Relaxed structures: Cd0.125Mg0.875S0.625Se0.375/InAs0.5625P0.4375 on InP(110)

Each layer is strained to the substrate's lattice, and an alloy is one quasirandom cell.

A superlattice of the two layers (As18Cd4In32Mg28P14S20Se12), relaxed in r2SCAN:
128
Lattice="8.3226 0 0 0 11.77 0 0 0 33.2991" pbc="T T T"
Cd 4.161 5.792 0.84
Mg 0.07 0.002 1.026
S 2.026 4.323 1.031
S 6.297 4.322 0.991
Mg 0.001 5.748 0.962
S 2.061 10.295 0.985
Se 6.257 10.316 1.008
Mg 4.086 11.708 1.128
Mg 6.246 2.778 2.918
Mg 2.05 8.813 2.947
S 0.02 1.445 3.017
Mg 2.068 2.856 3.02
Se 0.023 7.257 3.036
Se 4.136 7.351 2.993
Mg 6.268 8.737 3.023
S 4.134 1.463 3.058
Mg 0.001 0.038 5.039
S 2.017 4.259 5.05
Se 6.301 4.262 5.02
Se 2.074 10.294 5.038
Se 6.245 10.295 5.049
Mg 4.157 0.035 5.066
Cd 4.103 5.744 5.079
Mg 0.071 5.767 5.113
Mg 2.068 2.821 7.038
Mg 6.261 8.65 7.038
S 0.019 1.428 7.061
S 4.138 1.451 7.075
Mg 6.249 2.755 7.084
S 0.021 7.263 7.068
S 4.143 7.36 7.064
Mg 2.062 8.714 7.082
S 2.019 4.27 9.016
S 6.305 4.262 9.01
Mg 0.001 5.706 8.986
Cd 4.165 5.688 9.006
S 2.073 10.286 8.994
Se 6.245 10.29 9.021
Mg 0.067 11.729 9.031
Mg 4.09 11.727 9.036
S 0.021 1.423 11.021
S 4.136 1.449 11.013
Mg 2.066 2.844 11.019
Mg 6.251 2.766 10.954
Se 0.024 7.253 11.04
Mg 2.053 8.828 10.959
Se 4.14 7.347 11.067
Mg 6.271 8.761 11.062
Mg 4.162 0.02 13.027
Mg 8.321 0.024 13.05
S 2.017 4.253 13.038
Se 6.305 4.258 13.036
Se 2.077 10.299 13.043
Mg 0.067 5.756 13.13
Se 6.245 10.298 13.098
Cd 4.11 5.725 13.16
S 4.154 1.447 15.037
Mg 2.076 2.806 15.019
S 0 7.324 15.042
S 0.003 1.441 15.067
Mg 6.241 2.767 15.102
S 4.167 7.377 15.131
Mg 2.072 8.691 15.053
Mg 6.257 8.726 15.134
As 2.088 4.403 17.043
As 6.236 4.398 17.1
As 2.079 10.272 17.089
P 6.245 10.302 17.105
In 0.002 5.915 17.225
In 4.193 11.763 17.19
In 8.292 11.764 17.221
In 4.16 5.931 17.267
As 4.179 1.529 19.31
As 8.307 1.53 19.34
In 2.08 3.072 19.287
As 8.306 7.462 19.327
In 6.247 9.052 19.316
In 6.244 3.123 19.376
As 4.178 7.47 19.369
In 2.076 9.003 19.369
In 4.162 0.031 21.464
In 8.321 0.07 21.522
As 2.075 4.5 21.483
P 6.251 4.505 21.513
In 4.207 5.997 21.538
In 8.28 6.016 21.514
P 2.07 10.368 21.51
P 6.253 10.366 21.5
As 4.175 1.522 23.606
P 8.307 1.525 23.613
In 2.038 2.996 23.619
In 6.282 3.041 23.59
P 4.176 7.465 23.614
P 8.309 7.462 23.611
In 2.081 8.896 23.59
In 6.243 8.94 23.622
In 8.279 0.111 25.728
In 4.164 6.038 25.716
In 8.321 6.05 25.73
P 6.253 10.365 25.746
In 4.208 0.076 25.777
As 2.075 4.492 25.762
As 6.248 4.489 25.775
As 2.072 10.361 25.772
As 8.304 1.506 27.95
In 2.078 3.037 27.94
As 8.305 7.445 27.945
As 4.18 7.456 27.919
In 6.251 9.029 27.915
As 4.182 1.509 27.969
In 6.247 3.096 28.003
In 2.074 8.975 27.997
As 2.075 4.505 30.107
P 6.25 4.506 30.128
In 4.203 6.005 30.096
In 8.283 6.024 30.141
P 2.072 10.373 30.127
P 6.252 10.371 30.085
In 0 0.08 30.156
In 4.163 0.053 30.153
In 6.279 2.932 32.124
In 2.056 8.814 32.13
In 6.265 8.808 32.089
In 2.046 2.913 32.166
P 4.163 7.411 32.202
As 4.168 1.45 32.35
P 8.319 1.463 32.28
P 8.319 7.355 32.302
